Relaxed structures from a DFT study of one Nb atom on free-standing monolayer h-BN with a single N vacancy

They can include metastable forms and reference structures, such as a clean host or a free molecule. Learned potentials proposed many of the starting structures, and made any amorphous part.

A slab (B36N35Nb), relaxed in r2SCAN+rVV10:
72
Lattice="14.9964 0 0 -7.4982 12.9873 0 0 0 14" pbc="T T F"
N 7.498 0 5.847
N 3.748 6.494 5.843
B 2.498 7.215 5.847
N 2.499 8.659 5.846
B 1.249 9.381 5.847
N 1.25 10.824 5.848
N 4.998 0 5.91
N 9.998 0.001 5.91
B 6.247 0.721 5.862
B 8.749 0.722 5.872
N 6.247 2.165 5.854
N 8.748 2.165 5.882
B 4.997 2.886 5.877
B 7.498 2.886 5.86
B 9.998 2.886 5.941
N 2.498 4.33 5.905
N 4.997 4.329 5.852
N 7.497 4.33 5.867
N 9.996 4.33 5.924
B 1.247 5.048 5.926
B 3.747 5.051 5.858
B 6.247 5.052 5.858
B 8.747 5.051 5.897
B 11.246 5.051 5.941
N -3.75 6.494 5.922
N -1.251 6.493 5.912
N 1.248 6.492 5.87
N 6.248 6.495 5.879
N 8.747 6.494 5.922
B -2.501 7.215 5.914
B -0.001 7.215 5.878
B 4.999 7.217 5.868
B 7.497 7.217 5.938
B 9.996 7.215 5.941
N -2.502 8.659 5.914
N -0.001 8.658 5.857
N 4.999 8.659 5.905
B -1.252 9.38 5.88
B 3.75 9.382 5.893
N -1.253 10.823 5.874
N 3.751 10.825 5.945
B -2.503 11.545 5.931
B -0.001 11.545 5.851
B 2.501 11.546 5.896
B 3.749 0.722 5.998
B 11.246 0.721 6.032
N 3.749 2.165 5.951
N 11.244 2.167 6.039
B 2.498 2.888 5.994
N -2.501 4.33 5.994
N -0.002 4.325 6.015
B -1.251 5.05 5.975
N -4.999 8.657 5.995
N 7.498 8.656 6.034
B -3.751 9.38 5.977
B 6.247 9.38 6.026
N -3.754 10.824 6.02
B 12.494 2.89 6.099
B 8.749 9.376 6.098
B 4.995 11.543 6.121
N 2.51 0.005 6.192
N 12.485 0 6.197
N 1.258 2.173 6.185
B -0.002 2.889 6.181
N 6.242 10.814 6.19
B -4.998 11.543 6.186
N 13.737 2.176 6.292
N 8.752 10.81 6.293
B 1.302 0.754 6.517
B 13.676 0.745 6.592
B 7.482 11.473 6.586
Nb 0.031 0.015 8.157

A slab (B36N35Nb, net moment 4 μB), relaxed in r2SCAN+rVV10:
72
Lattice="14.9964 0 0 -7.4982 12.9873 0 0 0 14" pbc="T T F"
N 11.239 6.489 5.833
B -2.508 7.211 5.841
B 6.238 0.717 5.93
B 8.739 0.717 5.919
N 6.239 2.16 5.928
N 8.739 2.16 5.9
B 7.489 2.881 5.894
B 9.99 2.881 5.909
N 4.99 4.324 5.928
N 7.489 4.325 5.877
N 9.989 4.324 5.86
N 12.489 4.324 5.893
B -1.257 5.043 5.904
B 1.241 5.045 5.949
B 3.74 5.045 5.931
B 6.239 5.046 5.895
B 8.739 5.046 5.858
B 11.24 5.045 5.854
N -1.257 6.488 5.855
N 1.241 6.488 5.894
N 3.74 6.489 5.906
N 6.239 6.489 5.9
N 8.739 6.49 5.86
B -0.008 7.21 5.869
B 2.491 7.211 5.901
B 4.99 7.21 5.92
B 7.489 7.212 5.909
B 9.989 7.212 5.854
N -2.509 8.655 5.855
N -0.008 8.654 5.867
N 2.492 8.655 5.916
N 9.988 8.655 5.893
B -3.76 9.378 5.904
B -1.259 9.376 5.869
B 1.242 9.376 5.899
N -1.259 10.819 5.893
N 1.243 10.819 5.916
B -2.509 11.541 5.949
B -0.008 11.54 5.901
N -0.009 12.983 5.905
N 11.237 2.161 5.991
B 4.989 2.881 5.971
B 12.489 2.882 5.997
N -0.008 4.321 5.983
N 2.491 4.324 5.977
N 4.989 8.653 5.974
N 7.489 8.652 5.991
B 3.742 9.377 5.98
B 8.74 9.376 5.997
N -3.761 10.821 5.982
N 3.744 10.821 6.05
B 2.492 11.54 5.98
N -2.509 12.983 5.976
N 2.489 12.983 5.974
B 3.742 0.716 6.097
B 11.235 0.718 6.062
N 3.743 2.162 6.075
B 2.491 2.884 6.097
B 6.239 9.371 6.063
N 13.731 2.168 6.171
B -0.008 2.885 6.154
N 8.743 10.809 6.171
B -5.005 11.539 6.154
B 4.989 11.539 6.214
N 12.474 0.001 6.265
N 1.246 2.171 6.273
N 6.238 10.803 6.266
N -4.996 12.982 6.272
B 1.304 0.753 6.626
B 13.688 0.763 6.551
B 7.504 11.474 6.551
Nb 7.45 12.96 8.167

A slab (B36N35Nb), relaxed in r2SCAN+rVV10:
72
Lattice="14.9964 0 0 -7.4982 12.9873 0 0 0 14" pbc="T T F"
N 11.23 6.484 5.835
B -2.517 7.205 5.842
N -2.518 8.65 5.85
B 6.229 0.712 5.909
B 8.73 0.712 5.898
N 6.23 2.155 5.913
N 8.73 2.155 5.882
B 7.48 2.876 5.883
B 9.981 2.876 5.895
N 4.981 4.319 5.932
N 7.48 4.319 5.875
N 9.98 4.319 5.856
N 12.48 4.319 5.896
B -1.266 5.038 5.913
B 3.731 5.04 5.941
B 6.23 5.041 5.9
B 8.73 5.041 5.858
B 11.231 5.04 5.854
N -1.266 6.482 5.861
N 1.232 6.483 5.905
N 3.731 6.484 5.918
N 6.231 6.484 5.914
N 8.73 6.485 5.868
B -0.017 7.205 5.875
B 2.482 7.205 5.912
B 4.981 7.205 5.934
B 7.48 7.206 5.923
B 9.979 7.207 5.858
N -0.018 8.649 5.865
N 2.483 8.65 5.922
N 9.979 8.65 5.896
B -3.769 9.373 5.897
B -1.268 9.371 5.861
B 1.232 9.37 5.896
N -1.268 10.814 5.876
N 1.234 10.813 5.904
B -2.519 11.536 5.928
B -0.018 11.535 5.883
N -0.019 12.977 5.884
B 11.226 0.712 6.036
N 11.228 2.155 5.972
B 4.98 2.876 5.965
B 12.48 2.877 5.993
N -0.017 4.316 5.997
N 2.482 4.32 5.989
B 1.232 5.04 5.963
N 4.98 8.647 5.99
N 7.48 8.646 6.01
B 3.732 9.371 5.986
B 8.731 9.371 6.007
N -3.77 10.816 5.965
N 3.735 10.815 6.044
B 2.484 11.535 5.965
N -2.518 12.978 5.951
N 2.481 12.977 5.951
B 3.732 0.711 6.074
N 3.734 2.157 6.067
B 2.483 2.879 6.105
B 6.229 9.366 6.083
B -5.014 11.534 6.138
N 13.722 2.162 6.174
B -0.017 2.879 6.167
N 8.734 10.804 6.174
B 4.979 11.534 6.208
N -5.005 12.977 6.244
N 4.968 12.983 6.236
N 1.238 2.167 6.288
N 6.227 10.798 6.284
B 13.68 0.751 6.534
B 1.298 0.743 6.619
B 7.497 11.466 6.566
Nb 7.438 12.966 8.165

A slab (B36N35Nb, net moment 4 μB), relaxed in r2SCAN+rVV10:
72
Lattice="14.9964 0 0 -7.4982 12.9873 0 0 0 14" pbc="T T F"
Nb 0.002 0.055 5.833
B 13.682 0.751 7.447
B 7.498 11.481 7.373
B 1.313 0.75 7.452
N 1.26 2.182 7.737
N 13.734 2.183 7.733
N -6.242 10.822 7.728
N 6.24 10.822 7.725
N 2.508 0.01 7.833
N 12.485 0.011 7.825
B -0.001 2.896 7.786
B -4.998 11.551 7.848
B 4.996 11.551 7.843
B 2.501 2.898 7.939
B 12.493 2.898 7.935
N -0.001 4.333 7.949
N 7.497 8.664 7.921
B 6.246 9.387 7.899
B 8.748 9.387 7.901
B 3.747 0.729 8.006
B 11.246 0.729 8
N 3.749 2.175 8.012
N 11.245 2.175 8.007
N -2.501 4.339 8.023
N 2.499 4.339 8.025
B -1.25 5.058 8.018
B 1.248 5.058 8.019
B 7.497 7.225 8.025
N -5.001 8.667 8.022
N 4.998 8.667 8.019
B 3.75 9.389 8.047
N -3.754 10.832 8.019
N 3.752 10.832 8.014
N 4.996 0.009 8.11
N 9.998 0.009 8.105
B 6.246 0.73 8.148
B 8.748 0.73 8.145
N 6.247 2.173 8.141
N 8.747 2.173 8.138
B 4.997 2.894 8.092
B 7.497 2.895 8.141
B 9.997 2.894 8.089
N 4.997 4.338 8.099
N 7.497 4.338 8.12
N 9.996 4.338 8.096
B 3.748 5.06 8.079
B 6.247 5.06 8.103
B 8.747 5.06 8.102
B 11.246 5.06 8.077
N -3.751 6.503 8.091
N -1.25 6.5 8.081
N 1.248 6.5 8.081
N 3.748 6.503 8.091
N 6.248 6.503 8.068
N 8.746 6.503 8.068
B -2.501 7.223 8.096
B -0.001 7.223 8.098
B 2.498 7.224 8.095
B 4.999 7.225 8.065
B 9.996 7.225 8.066
N -2.502 8.667 8.105
N -0.001 8.666 8.13
N 2.499 8.667 8.102
B -3.752 9.389 8.05
B -1.252 9.388 8.129
B 1.249 9.388 8.128
N -1.253 10.831 8.145
N 1.251 10.831 8.142
B -2.504 11.553 8.098
B 2.502 11.553 8.093
N 7.497 0.008 8.167
B -0.001 11.553 8.159

A slab (B36N35Nb), relaxed in r2SCAN+rVV10:
72
Lattice="14.9964 0 0 -7.4982 12.9873 0 0 0 14" pbc="T T F"
Nb 14.964 0.028 5.839
B 1.319 0.743 7.412
B 7.511 11.472 7.397
B 13.69 0.75 7.482
N 1.258 2.175 7.702
N 6.241 10.81 7.702
N 2.509 0 7.812
N 12.485 0.004 7.82
N 13.735 2.173 7.801
B -0.001 2.888 7.807
N -6.244 10.814 7.792
B 4.996 11.542 7.821
B 2.501 2.889 7.902
B 6.246 9.376 7.896
B -4.997 11.542 7.875
B 3.748 0.721 7.978
B 11.245 0.721 8.01
N 3.75 2.166 7.97
N 11.245 2.165 8.047
B 12.495 2.888 7.996
N 0 4.325 7.973
N 2.499 4.33 8.004
B 1.249 5.05 8.019
N 4.997 8.657 8.004
N 7.497 8.655 7.953
B 3.749 9.38 8.026
B 8.748 9.38 7.957
N 3.752 10.824 7.988
N 4.996 0.001 8.098
N 9.997 0 8.099
B 6.246 0.721 8.136
B 8.747 0.721 8.145
N 6.246 2.165 8.125
N 8.747 2.164 8.149
B 4.997 2.886 8.066
B 7.497 2.886 8.143
B 9.997 2.886 8.121
N -2.5 4.33 8.081
N 4.998 4.329 8.08
N 7.497 4.329 8.133
N 9.997 4.329 8.141
B -1.249 5.048 8.061
B 3.748 5.051 8.06
B 6.247 5.051 8.103
B 8.747 5.051 8.136
B 11.247 5.051 8.13
N -3.75 6.494 8.145
N -1.25 6.492 8.119
N 1.248 6.492 8.084
N 3.748 6.494 8.078
N 6.247 6.494 8.074
N 8.746 6.494 8.111
B -2.5 7.215 8.142
B -0.001 7.214 8.116
B 2.499 7.215 8.086
B 4.998 7.215 8.058
B 7.497 7.216 8.053
B 9.996 7.217 8.119
N -2.502 8.659 8.146
N -0.001 8.658 8.142
N 2.499 8.659 8.089
N 9.995 8.659 8.081
B -3.752 9.381 8.097
B 1.249 9.38 8.123
N -3.754 10.825 8.051
N 1.251 10.823 8.133
B -2.503 11.545 8.107
B 2.501 11.544 8.078
N 7.497 0 8.161
B -1.252 9.38 8.151
N -1.252 10.823 8.154
B -0.001 11.544 8.156

A slab (B36N35Nb), relaxed in r2SCAN+rVV10:
72
Lattice="14.9964 0 0 -7.4982 12.9873 0 0 0 14" pbc="T T F"
Nb 7.466 12.944 5.838
B 1.29 0.757 7.394
B 13.676 0.761 7.42
B 7.486 11.473 7.475
N -5.003 12.978 7.709
N 4.967 12.981 7.707
N 1.237 2.164 7.779
N 13.723 2.164 7.816
N 6.229 10.8 7.785
N 8.732 10.802 7.823
B -5.014 11.534 7.827
B 4.979 11.534 7.799
B 3.735 0.712 7.897
B 11.225 0.713 7.906
N 3.734 2.156 7.946
B -0.017 2.879 7.87
B 2.481 2.877 7.946
N 11.227 2.156 7.975
B 4.98 2.876 8.046
B 12.48 2.877 7.982
N -0.017 4.316 8.044
N 7.48 8.648 8.04
B 6.23 9.368 7.983
B 8.731 9.37 8.009
N -3.77 10.816 7.995
N 3.735 10.815 7.965
B -2.518 11.535 8.031
B 2.483 11.535 8.016
N -2.516 12.978 8.007
N 2.48 12.978 8.004
B 6.23 0.712 8.058
B 8.73 0.712 8.061
N 6.231 2.155 8.071
N 8.73 2.155 8.08
B 7.48 2.876 8.1
B 9.981 2.876 8.068
N 2.482 4.318 8.069
N 4.981 4.319 8.101
N 7.48 4.319 8.129
N 9.98 4.319 8.127
N 12.479 4.318 8.099
B -1.267 5.038 8.105
B 1.232 5.038 8.088
B 3.73 5.039 8.108
B 6.23 5.04 8.128
B 8.73 5.041 8.142
B 11.23 5.04 8.137
N 1.232 6.483 8.137
N 3.731 6.483 8.134
N 6.23 6.484 8.132
N 8.73 6.484 8.147
B -0.018 7.205 8.147
B 2.482 7.205 8.132
B 4.981 7.206 8.119
B 7.48 7.206 8.115
B 9.98 7.206 8.145
N -0.018 8.649 8.14
N 4.98 8.648 8.069
N 9.98 8.649 8.101
N -2.518 8.65 8.136
N 2.483 8.65 8.11
B -3.769 9.373 8.082
B -1.268 9.371 8.125
B 1.232 9.37 8.111
B 3.733 9.372 8.05
N -1.268 10.813 8.092
N 1.233 10.813 8.081
B -0.018 11.535 8.086
N -0.018 12.977 8.078
N -1.267 6.482 8.153
N 11.23 6.484 8.162
B -2.517 7.206 8.157

A slab (B36N35Nb, net moment 4 μB), relaxed in r2SCAN+rVV10:
72
Lattice="14.9964 0 0 -7.4982 12.9873 0 0 0 14" pbc="T T F"
N 7.497 0.009 5.833
B -0.001 11.553 5.841
N 4.996 0.009 5.892
N 9.998 0.009 5.894
B 6.246 0.73 5.852
B 8.748 0.73 5.853
N 6.247 2.173 5.858
N 8.747 2.173 5.858
B 4.997 2.895 5.906
B 7.497 2.895 5.856
B 9.997 2.895 5.907
N 4.997 4.338 5.898
N 7.497 4.338 5.875
N 9.996 4.338 5.898
B 3.748 5.06 5.918
B 6.247 5.06 5.892
B 8.747 5.06 5.892
B 11.246 5.06 5.918
N -3.751 6.503 5.904
N -1.25 6.5 5.915
N 1.248 6.501 5.915
N 3.748 6.503 5.904
N 6.248 6.503 5.927
N 8.746 6.503 5.927
B -2.501 7.224 5.9
B -0.001 7.223 5.898
B 2.498 7.224 5.901
B 4.999 7.225 5.93
B 9.995 7.225 5.929
N -2.502 8.667 5.893
N -0.001 8.666 5.867
N 2.499 8.667 5.894
B -3.752 9.389 5.949
B -1.252 9.389 5.869
B 1.249 9.388 5.87
B 3.75 9.389 5.95
N -1.253 10.831 5.855
N 1.25 10.832 5.856
B -2.504 11.553 5.904
B 2.501 11.553 5.905
B 3.747 0.729 5.996
B 11.246 0.729 5.998
N 3.749 2.175 5.989
N 11.245 2.175 5.99
N -2.501 4.339 5.973
N -0.001 4.333 6.047
N 2.499 4.339 5.972
B -1.25 5.058 5.978
B 1.248 5.058 5.978
B 7.497 7.225 5.971
N -5.001 8.667 5.976
N 4.998 8.667 5.977
N -3.754 10.832 5.982
N 3.752 10.832 5.984
B 2.501 2.898 6.06
B 12.493 2.898 6.062
N 7.497 8.664 6.076
B 6.246 9.387 6.098
B 8.748 9.387 6.097
N 2.508 0.011 6.17
N 12.486 0.011 6.172
B -0.001 2.896 6.212
B -4.998 11.551 6.154
B 4.995 11.551 6.155
N 1.26 2.183 6.264
N 13.734 2.183 6.265
N -6.243 10.822 6.272
N 6.24 10.822 6.273
B 1.312 0.751 6.55
B 13.682 0.751 6.551
B 7.497 11.481 6.626
Nb -0.001 0.055 8.167

A slab (B36N35Nb, net moment 2 μB), relaxed in r2SCAN+rVV10:
72
Lattice="14.9964 0 0 -7.4982 12.9873 0 0 0 14" pbc="T T F"
B 0.01 0.01 6.127
B 13.692 0.809 6.627
B 7.545 11.456 6.618
N 12.476 0.024 6.821
N 6.257 10.795 6.814
B 5.018 11.556 6.847
B 11.249 0.734 7.045
B 6.259 9.376 7.036
N 3.77 10.836 7.014
N 10.007 0.011 7.136
N -1.252 2.206 7.081
N 5.012 8.662 7.128
B 3.769 9.395 7.105
N -6.215 10.802 7.067
B 2.522 11.555 7.109
B 8.765 0.732 7.227
N 11.253 2.18 7.168
B 12.491 2.915 7.209
B -0.01 2.96 7.217
B 5.015 7.226 7.221
N 2.521 8.675 7.195
N 7.514 8.656 7.155
B 1.273 9.394 7.219
B 8.769 9.361 7.194
N 1.275 10.834 7.196
B -4.94 11.5 7.203
N 5.037 0.001 7.32
N 7.522 0.008 7.265
B 6.277 0.729 7.306
N 6.261 2.172 7.325
N 8.759 2.175 7.269
B 5.009 2.893 7.345
B 7.51 2.894 7.308
B 10.006 2.897 7.26
N 5.011 4.338 7.324
N 7.509 4.337 7.322
N 10.007 4.338 7.331
N -2.494 4.35 7.323
N 0 4.387 7.272
N 2.519 4.363 7.325
B -1.249 5.085 7.304
B 1.265 5.084 7.301
B 3.769 5.073 7.306
B 6.261 5.058 7.305
B 8.758 5.057 7.33
B 11.253 5.063 7.343
N -1.236 6.518 7.327
N 1.269 6.52 7.292
N 3.767 6.511 7.263
N 6.262 6.5 7.261
N 8.76 6.499 7.324
B -2.485 7.224 7.34
B 0.018 7.235 7.297
B 2.52 7.237 7.251
B 7.511 7.218 7.251
B 10.011 7.215 7.337
N -4.979 8.654 7.31
N -2.473 8.659 7.321
N 0.023 8.673 7.276
B -3.72 9.364 7.293
B -1.225 9.387 7.293
N -3.699 10.795 7.258
N -1.218 10.827 7.287
B -2.464 11.542 7.292
B 0.028 11.553 7.251
B 3.791 0.719 7.375
N 3.756 2.17 7.386
N 1.237 2.287 7.402
B 2.517 2.925 7.38
N -3.736 6.502 7.361
N -4.9 12.916 7.39
Nb 0.794 0.456 7.873

A slab (B36N35Nb), relaxed in r2SCAN+rVV10:
72
Lattice="14.9964 0 0 -7.4982 12.9873 0 0 0 14" pbc="T T F"
B -5.614 12.64 5.782
Nb 0.532 0.878 6.796
N -4.942 12.869 7.101
B 7.545 11.607 7.421
B 3.743 0.711 7.478
N 6.271 10.868 7.589
N 4.983 0.002 7.694
N 3.709 2.149 7.664
B -4.979 11.488 7.656
B 6.23 0.732 7.789
B 13.675 0.716 7.845
N 6.225 2.174 7.78
B 4.966 2.885 7.765
N 5.001 8.687 7.821
B 6.254 9.421 7.751
N -6.243 10.834 7.775
N 3.748 10.838 7.829
B -2.5 11.548 7.838
B 5.003 11.551 7.757
N 7.479 0.013 7.877
N 9.975 0.015 7.937
N 12.459 0.003 7.927
B 8.726 0.736 7.917
N 8.727 2.18 7.931
B 2.475 2.891 7.943
B 7.475 2.899 7.875
N 4.977 4.331 7.856
N 7.479 4.341 7.909
B 3.737 5.068 7.938
B 6.227 5.061 7.885
N 3.743 6.515 7.941
N 6.235 6.507 7.891
B 4.993 7.241 7.881
B 7.483 7.235 7.924
N 2.495 8.677 7.946
N 7.489 8.678 7.867
B 3.746 9.396 7.851
B 8.736 9.398 7.929
N -3.743 10.821 7.917
N -1.255 10.835 7.945
N 1.245 10.838 7.941
B -0.006 11.558 7.92
B 2.495 11.558 7.905
B 11.218 0.735 7.973
N -1.258 2.18 7.989
N 11.23 2.181 8.009
B 9.976 2.903 7.997
B 12.474 2.912 8.037
N 2.494 4.346 8.03
N 9.978 4.345 8.037
B 8.727 5.067 7.989
N 8.731 6.51 8.009
B 2.495 7.235 8
B 1.245 9.396 7.985
N 1.231 2.226 8.118
N 12.48 4.349 8.129
B 1.248 5.074 8.139
B 11.227 5.069 8.108
N 1.246 6.517 8.11
N 11.231 6.511 8.137
B -0.006 7.235 8.13
B 9.98 7.232 8.075
N -2.507 8.674 8.117
N -0.005 8.677 8.07
N 9.984 8.675 8.058
B -3.757 9.385 8.054
B -1.257 9.394 8.051
B 0.001 2.943 8.167
N -0.019 4.376 8.218
B -1.268 5.083 8.183
N -1.263 6.52 8.178
B -2.514 7.234 8.153
